Relaxed surfaces of HgZn3SSe3 (Cm)

Miller indices refer to the conventional cell with roughly a = 8.1 Å, b = 8.1 Å, c = 7.0 Å, beta = 125.4°. A slab's termination, or an adsorbate's site, needn't be the most stable one. Unless it was free, the lattice is the bulk crystal's, which may come from another functional.

A (20-1) slab (3 Hg, 3 S, 9 Se and 9 Zn atoms), relaxed in r2SCAN+rVV10 with the first 8 atoms held:
24
Lattice="6.955 0 0 -2.2905 6.567 0 0 0 24.4168" pbc="T T F"
Hg 2.331 3.284 11.108
Zn 6.926 0.02 11.228
Se 2.323 0.655 11.165
Se 4.811 4.158 11.165
S 5.756 0.851 13.057
Zn 3.569 0.02 13.172
Zn 5.82 3.191 13.172
Se 1.134 4.135 13.309
Se 2.562 0.841 6.97
Se 4.714 3.871 6.97
Hg -1.968 6.338 7.587
Zn 2.599 3.094 7.702
S 1.094 4.163 9.012
Zn -1.118 3.331 9.054
Zn 1.151 6.526 9.054
Se 5.705 0.888 9.32
Se 2.437 0.87 15.172
Se 4.645 3.979 15.172
Hg 6.853 0.072 15.275
Zn 2.301 3.306 15.334
Zn -0.773 3.059 16.764
Zn 1.522 6.29 16.764
S 1.215 4.077 17.223
Se 5.794 0.825 17.564

A (010) slab (3 Hg, 3 S, 9 Se and 9 Zn atoms), relaxed in r2SCAN+rVV10:
24
Lattice="6.9462 0 0 2.2815 6.592 0 0 0 26.0836" pbc="T T F"
Se 5.799 3.647 6.706
Zn 7.681 3.889 7.841
Zn 4.695 3.147 8.74
Se 4.281 0.714 8.825
S 2.488 4.131 9.133
Hg 6.619 0.167 9.482
Se 5.878 4.056 10.808
Zn 1.284 3.394 11.012
Zn 5.912 6.514 11.021
Se 1.369 0.931 11.195
Zn 6.953 0.055 13.042
S 4.685 0.579 13.042
Hg 4.829 3.16 13.042
Se 2.336 4.212 13.042
Se 1.369 0.931 14.889
Zn 1.284 3.394 15.072
Zn 5.912 6.514 15.063
Se 5.878 4.056 15.276
Hg 6.619 0.167 16.602
S 2.488 4.131 16.95
Se 4.281 0.714 17.259
Zn 4.695 3.147 17.344
Zn 7.681 3.889 18.243
Se 5.799 3.647 19.378

A (20-1) slab (3 Hg, 3 S, 9 Se and 9 Zn atoms), relaxed in r2SCAN+rVV10 with the first 8 atoms held:
24
Lattice="6.955 0 0 -2.2905 6.567 0 0 0 24.4246" pbc="T T F"
S 1.119 4.145 11.108
Zn -1.069 3.314 11.223
Zn 1.183 6.485 11.223
Se 5.742 0.862 11.36
Hg 2.331 3.284 13.197
Zn 6.926 0.02 13.317
Se 2.323 0.655 13.253
Se 4.811 4.158 13.253
S 5.715 0.88 6.93
Se 1.218 4.075 7.109
Zn -0.87 3.009 7.642
Zn 1.537 6.398 7.642
Hg 6.854 0.072 9.039
Zn 2.242 3.348 9.194
Se 2.406 0.894 9.253
Se 4.613 4 9.253
S 5.728 0.871 15.124
Zn 3.532 0.064 15.337
Zn 5.767 3.211 15.337
Se 1.101 4.158 15.379
Zn 2.65 3.058 16.781
Hg -1.966 6.336 16.769
Se 2.576 0.798 17.448
Se 4.76 3.872 17.448

A (221) slab (6 Hg, 6 S, 18 Se and 18 Zn atoms), relaxed in r2SCAN+rVV10 with the first 16 atoms held:
48
Lattice="5.703 0 0 -0.007 16.0587 0 0 0 24.4514" pbc="T T F"
S 1.502 12.04 11.097
Se 1.327 3.884 11.223
Hg 2.881 6.025 11.175
Se 1.319 8.141 11.206
Zn 2.797 10.09 11.202
Zn 2.792 13.97 11.211
Zn 2.899 1.991 11.271
Se 1.505 16.035 11.34
S 4.35 1.991 13.111
Zn 5.645 0.042 13.215
Zn 5.64 3.922 13.224
Se 4.168 9.894 13.237
Hg 0.019 12.036 13.189
Se 4.159 14.151 13.219
Zn 0.037 8.002 13.285
Se 4.353 5.987 13.354
S 1.583 0.03 6.949
Se 1.173 12.252 7.017
Se 1.351 4.005 7.092
Se 1.299 7.834 7.055
Hg 2.414 10.087 7.619
Zn 2.449 1.983 7.657
Zn 2.472 14.138 7.663
Zn 2.567 5.945 7.767
Hg 0.15 0.031 9.035
Zn 0.019 4.065 9.118
S 4.401 6.007 9.111
Zn 0.002 7.957 9.106
Se 4.228 2.119 9.232
Zn 0.088 12.039 9.187
Se 4.392 10.021 9.327
Se 4.242 13.963 9.252
S 1.534 8.012 15.107
Se 1.367 4.063 15.2
Se 1.353 15.952 15.207
Zn 2.821 6.054 15.303
Zn 2.86 9.939 15.336
Zn 2.868 14.025 15.323
Hg 3.032 1.976 15.372
Se 1.507 11.99 15.369
Zn 5.24 12.108 16.722
Zn 5.298 3.943 16.793
Hg 5.347 7.974 16.761
Zn 5.294 15.953 16.799
S 4.176 14.042 17.221
Se 4.024 5.858 17.418
Se 4.101 10.137 17.42
Se 4.366 1.914 17.632

A (001) slab (3 Hg, 3 S, 9 Se and 9 Zn atoms), relaxed in r2SCAN+rVV10 with the first 14 atoms held:
24
Lattice="5.703 0 0 -0.0145 5.703 0 0 0 31.1504" pbc="T T F"
Se 1.522 1.516 11.366
Se 4.176 4.177 11.366
Zn 0.043 2.899 12.74
Zn 2.789 5.652 12.74
Se 4.376 1.324 14.043
S 1.339 4.353 14.043
Hg 2.822 2.874 15.521
Zn 0.049 5.64 15.486
Se 1.35 1.308 17.036
Se 4.384 4.35 17.036
Zn 2.92 0.03 18.41
Zn 5.666 2.783 18.41
S 4.215 1.484 19.713
Se 1.535 4.157 19.713
Zn 5.681 2.826 8.214
Se 1.662 4.316 8.238
S 4.079 1.418 8.36
Zn 2.878 2.813 9.797
Hg 5.685 5.697 9.823
Hg 0.002 0.005 21.207
Zn 2.923 2.774 21.181
Se 1.725 1.325 22.784
Se 4.048 4.291 22.779
Zn 0.07 2.848 22.864
